Relaxed structures: Fm-3m HfN(100) on P63/mmc Hf2S(10-10)

12 cells of HfN(100) on 3 of Hf2S(10-10), with [01-2] along [1-210]; the film is strained by +1.6% and −4.9% in the plane and +0.7% along its normal. The learned potential PET-MAD placed the film on the substrate, for up to three pairs of terminations. DFT then relaxed up to 6 Å on each side of the interface, with the rest of the substrate held and the rest of the film rigid, and the same atoms of each slab alone.

The interface (120 Hf, 72 N and 24 S atoms), relaxed in r2SCAN+rVV10:
216
Lattice="-10.0973 0 0 -3.3657 -11.71 0 0 0 38.4" pbc="T T F"
S -10.096 -2.928 6.83
S -6.73 -2.928 6.83
S -3.365 -2.928 6.83
Hf -8.413 -4.615 7.883
Hf -5.047 -4.615 7.883
Hf -1.681 -4.615 7.883
Hf -8.419 -1.236 7.879
Hf -5.053 -1.236 7.879
Hf -1.687 -1.236 7.879
Hf -10.099 -10.644 8.861
Hf -6.734 -10.644 8.861
Hf -3.368 -10.644 8.861
Hf -10.095 -6.926 8.862
Hf -6.73 -6.926 8.862
Hf -3.364 -6.926 8.862
S -11.779 -8.783 9.637
S -8.414 -8.783 9.637
S -5.048 -8.783 9.637
S -8.416 -2.926 9.814
S -5.051 -2.926 9.814
S -1.685 -2.926 9.814
Hf -10.101 -4.681 10.759
Hf -6.735 -4.681 10.759
Hf -3.369 -4.681 10.759
Hf -10.098 -1.171 10.763
Hf -6.733 -1.171 10.763
Hf -3.367 -1.171 10.763
Hf -11.78 -10.511 11.691
Hf -8.414 -10.511 11.691
Hf -5.048 -10.511 11.691
Hf -11.781 -7.05 11.694
Hf -8.415 -7.05 11.694
Hf -5.049 -7.05 11.694
S -10.097 -8.783 12.68
S -6.731 -8.783 12.68
S -3.366 -8.783 12.68
S -10.097 -2.928 12.68
S -6.732 -2.928 12.68
S -3.366 -2.928 12.68
Hf -1.69 -1.2 13.638
Hf -1.678 -4.634 13.659
Hf -8.4 -1.203 13.702
Hf -5.065 -1.218 13.706
Hf -8.392 -4.623 13.752
Hf -5.07 -4.633 13.754
Hf -3.374 -10.565 14.549
Hf -6.731 -6.995 14.523
Hf -3.369 -6.981 14.533
Hf -10.093 -10.563 14.577
Hf -6.734 -10.587 14.577
Hf -10.094 -6.97 14.551
S -8.409 -8.783 15.427
S -5.049 -8.838 15.418
S -11.784 -8.716 15.419
S -1.693 -2.899 15.597
S -8.367 -2.877 15.679
S -5.105 -2.919 15.7
Hf -3.338 -4.572 16.626
Hf -10.144 -1.205 16.595
Hf -10.045 -4.542 16.659
Hf -3.418 -1.227 16.686
Hf -6.719 -1.22 16.86
Hf -5.016 -6.922 17.136
Hf -11.864 -10.546 17.244
Hf -6.777 -4.395 17.2
Hf -8.338 -6.986 17.346
Hf -5.148 -10.634 17.532
Hf -8.462 -10.434 17.475
Hf -11.686 -6.838 17.451
S -10.162 -8.695 17.905
S -6.648 -8.711 17.914
S -3.367 -8.71 18.046
Hf -2.074 -4.351 19.731
Hf -8.204 -2.326 19.703
Hf -1.159 -1.336 19.728
Hf -9.101 -5.247 19.836
Hf -5.113 -3.337 19.864
Hf -4.225 -0.443 19.896
Hf -6.021 -6.233 20.029
N -7.107 -4.283 20.038
Hf -10.671 -11.186 20.081
N -5.619 -11.112 20.105
N -8.725 -10.206 20.136
N -11.083 -6.285 20.123
N -10.194 -3.341 20.082
N -3.119 -2.346 20.085
Hf -3.631 -10.152 20.183
N -7.99 -7.196 20.176
Hf -2.997 -7.227 20.151
N -6.244 -1.397 20.175
Hf -6.78 -9.222 20.271
Hf -9.94 -8.173 20.261
N -4.02 -5.245 20.277
N -9.3 -0.437 20.259
N -11.805 -9.218 20.382
N -4.913 -8.179 20.388
N -5.983 -6.229 22.329
N -9.072 -5.264 22.288
N -2.043 -4.294 22.299
Hf -10.182 -3.323 22.327
N -5.131 -3.322 22.255
N -8.208 -2.369 22.294
N -1.19 -1.391 22.3
N -4.265 -0.418 22.29
N -10.725 -11.158 22.353
Hf -5.655 -11.176 22.43
Hf -8.754 -10.206 22.445
N -3.716 -10.175 22.39
N -6.813 -9.185 22.439
N -9.894 -8.208 22.43
Hf -7.955 -7.185 22.446
N -2.89 -7.219 22.383
Hf -11.046 -6.219 22.426
Hf -4.024 -5.236 22.424
Hf -7.111 -4.276 22.362
Hf -3.148 -2.362 22.351
Hf -6.236 -1.408 22.39
Hf -9.303 -0.455 22.419
Hf -11.848 -9.219 22.507
Hf -4.866 -8.163 22.507
Hf -5.126 -3.326 24.641
Hf -4.277 -0.423 24.645
Hf -10.725 -11.159 24.656
N -5.689 -11.142 24.707
N -8.766 -10.167 24.721
Hf -3.719 -10.173 24.673
Hf -6.811 -9.182 24.665
Hf -9.895 -8.206 24.663
N -7.935 -7.227 24.722
Hf -2.886 -7.223 24.676
N -11.017 -6.249 24.708
Hf -5.98 -6.234 24.655
Hf -9.059 -5.268 24.652
N -4 -5.277 24.728
N -7.098 -4.298 24.677
Hf -2.039 -4.301 24.655
N -10.177 -3.327 24.673
Hf -8.211 -2.359 24.662
N -3.153 -2.36 24.688
N -6.243 -1.388 24.702
Hf -1.199 -1.386 24.654
N -9.338 -0.412 24.726
N -11.855 -9.183 24.762
N -4.847 -8.214 24.763
N -10.735 -11.138 26.951
Hf -5.687 -11.138 26.951
Hf -8.772 -10.162 26.951
N -3.723 -10.162 26.951
Hf -11.857 -9.186 26.951
N -6.809 -9.186 26.951
N -9.894 -8.21 26.951
Hf -4.845 -8.21 26.951
Hf -7.931 -7.234 26.951
N -2.882 -7.234 26.951
Hf -11.016 -6.259 26.951
N -5.967 -6.259 26.951
N -9.053 -5.283 26.951
Hf -4.004 -5.283 26.951
Hf -7.089 -4.307 26.951
N -2.041 -4.307 26.951
Hf -10.174 -3.331 26.951
N -5.126 -3.331 26.951
N -8.211 -2.355 26.951
Hf -3.162 -2.355 26.951
Hf -6.248 -1.379 26.951
N -1.199 -1.379 26.951
Hf -9.333 -0.404 26.951
N -4.284 -0.404 26.951
Hf -10.736 -11.139 29.212
N -5.686 -11.14 29.229
N -8.771 -10.164 29.229
Hf -3.724 -10.163 29.212
N -11.856 -9.188 29.229
Hf -6.809 -9.187 29.212
Hf -9.895 -8.211 29.212
N -4.844 -8.212 29.229
N -7.93 -7.236 29.229
Hf -2.883 -7.236 29.212
N -11.015 -6.26 29.229
Hf -5.968 -6.26 29.212
Hf -9.053 -5.284 29.212
N -4.003 -5.285 29.229
N -7.088 -4.309 29.229
Hf -2.041 -4.308 29.212
N -10.173 -3.333 29.229
Hf -5.127 -3.332 29.212
Hf -8.212 -2.356 29.212
N -3.161 -2.357 29.229
N -6.247 -1.381 29.229
Hf -1.2 -1.38 29.212
N -9.332 -0.405 29.229
Hf -4.285 -0.405 29.212
Hf -5.684 -11.138 31.384
Hf -8.77 -10.162 31.384
Hf -11.855 -9.187 31.384
Hf -4.843 -8.211 31.384
Hf -7.928 -7.235 31.384
Hf -11.014 -6.259 31.384
Hf -4.002 -5.283 31.384
Hf -7.087 -4.307 31.384
Hf -10.172 -3.332 31.384
Hf -3.16 -2.356 31.384
Hf -6.245 -1.38 31.384
Hf -9.331 -0.404 31.384
N -10.732 -11.139 31.597
N -3.72 -10.163 31.597
N -6.805 -9.188 31.597
N -9.891 -8.212 31.597
N -2.879 -7.236 31.597
N -5.964 -6.26 31.597
N -9.049 -5.284 31.597
N -2.037 -4.309 31.597
N -5.122 -3.333 31.597
N -8.208 -2.357 31.597
N -1.196 -1.381 31.597
N -4.281 -0.405 31.597

The strained slab of Fm-3m HfN(100) alone (72 Hf and 72 N atoms), relaxed in r2SCAN+rVV10:
144
Lattice="-10.0973 0 0 -3.3657 -11.71 0 0 0 25.6" pbc="T T F"
N -5.685 -11.149 7.053
N -8.77 -10.173 7.053
N -11.855 -9.197 7.053
N -4.843 -8.221 7.053
N -7.929 -7.245 7.053
N -11.014 -6.27 7.053
N -4.002 -5.294 7.053
N -7.087 -4.318 7.053
N -10.172 -3.342 7.053
N -3.161 -2.366 7.053
N -6.246 -1.391 7.053
N -9.331 -0.415 7.053
Hf -10.733 -11.149 7.248
Hf -3.721 -10.173 7.248
Hf -6.807 -9.197 7.248
Hf -9.892 -8.221 7.248
Hf -2.88 -7.245 7.248
Hf -5.965 -6.27 7.248
Hf -9.05 -5.294 7.248
Hf -2.039 -4.318 7.248
Hf -5.124 -3.342 7.248
Hf -8.209 -2.366 7.248
Hf -1.197 -1.39 7.248
Hf -4.282 -0.415 7.248
N -10.733 -11.149 9.357
Hf -5.685 -11.149 9.442
Hf -8.77 -10.173 9.442
N -3.721 -10.173 9.357
Hf -11.855 -9.197 9.442
N -6.807 -9.197 9.357
N -9.892 -8.221 9.357
Hf -4.843 -8.221 9.442
Hf -7.929 -7.245 9.442
N -2.88 -7.245 9.357
Hf -11.014 -6.27 9.442
N -5.965 -6.269 9.357
N -9.051 -5.294 9.357
Hf -4.002 -5.294 9.442
Hf -7.087 -4.318 9.442
N -2.039 -4.318 9.357
Hf -10.173 -3.342 9.442
N -5.124 -3.342 9.357
N -8.209 -2.366 9.357
Hf -3.16 -2.366 9.442
Hf -6.246 -1.39 9.442
N -1.197 -1.39 9.357
Hf -9.331 -0.414 9.442
N -4.282 -0.414 9.357
Hf -10.734 -11.149 11.605
Hf -3.721 -10.173 11.605
Hf -6.807 -9.197 11.605
Hf -9.892 -8.221 11.605
Hf -2.88 -7.245 11.605
Hf -5.965 -6.269 11.605
Hf -9.051 -5.294 11.605
Hf -2.039 -4.318 11.605
Hf -5.124 -3.342 11.605
Hf -8.209 -2.366 11.605
Hf -1.197 -1.39 11.605
Hf -4.282 -0.414 11.605
N -5.685 -11.148 11.723
N -8.77 -10.173 11.723
N -11.855 -9.197 11.723
N -4.843 -8.221 11.723
N -7.929 -7.245 11.723
N -11.014 -6.269 11.723
N -4.002 -5.293 11.723
N -7.087 -4.318 11.723
N -10.173 -3.342 11.723
N -3.161 -2.366 11.723
N -6.246 -1.39 11.723
N -9.331 -0.414 11.723
N -10.733 -11.149 13.929
Hf -5.685 -11.149 13.929
Hf -8.77 -10.173 13.929
N -3.721 -10.173 13.929
Hf -11.855 -9.197 13.929
N -6.807 -9.197 13.929
N -9.892 -8.221 13.929
Hf -4.843 -8.221 13.929
Hf -7.929 -7.245 13.929
N -2.88 -7.245 13.929
Hf -11.014 -6.269 13.929
N -5.965 -6.269 13.929
N -9.05 -5.294 13.929
Hf -4.002 -5.294 13.929
Hf -7.087 -4.318 13.929
N -2.038 -4.318 13.929
Hf -10.172 -3.342 13.929
N -5.124 -3.342 13.929
N -8.209 -2.366 13.929
Hf -3.16 -2.366 13.929
Hf -6.246 -1.39 13.929
N -1.197 -1.39 13.929
Hf -9.331 -0.414 13.929
N -4.282 -0.414 13.929
N -5.684 -11.15 16.207
Hf -10.734 -11.15 16.189
N -8.769 -10.174 16.207
Hf -3.722 -10.174 16.189
N -11.854 -9.199 16.207
Hf -6.807 -9.198 16.189
Hf -9.893 -8.222 16.189
N -4.842 -8.223 16.207
N -7.928 -7.247 16.207
Hf -2.881 -7.246 16.189
N -11.013 -6.271 16.207
Hf -5.966 -6.27 16.189
Hf -9.051 -5.295 16.189
N -4.001 -5.295 16.207
N -7.086 -4.319 16.207
Hf -2.039 -4.319 16.189
N -10.171 -3.344 16.207
Hf -5.125 -3.343 16.189
Hf -8.21 -2.367 16.189
N -3.159 -2.368 16.207
N -6.245 -1.392 16.207
Hf -1.198 -1.391 16.189
N -9.33 -0.416 16.207
Hf -4.283 -0.415 16.189
Hf -5.682 -11.149 18.362
Hf -8.768 -10.173 18.362
Hf -11.853 -9.197 18.362
Hf -4.841 -8.221 18.362
Hf -7.926 -7.246 18.362
Hf -11.011 -6.27 18.362
Hf -3.999 -5.294 18.362
Hf -7.085 -4.318 18.362
Hf -10.17 -3.342 18.362
Hf -3.158 -2.366 18.362
Hf -6.243 -1.391 18.362
Hf -9.329 -0.415 18.362
N -10.73 -11.15 18.574
N -3.718 -10.174 18.574
N -6.803 -9.198 18.574
N -9.889 -8.223 18.574
N -2.877 -7.247 18.574
N -5.962 -6.271 18.574
N -9.047 -5.295 18.574
N -2.035 -4.319 18.574
N -5.12 -3.343 18.574
N -8.206 -2.368 18.574
N -1.194 -1.392 18.574
N -4.279 -0.416 18.574
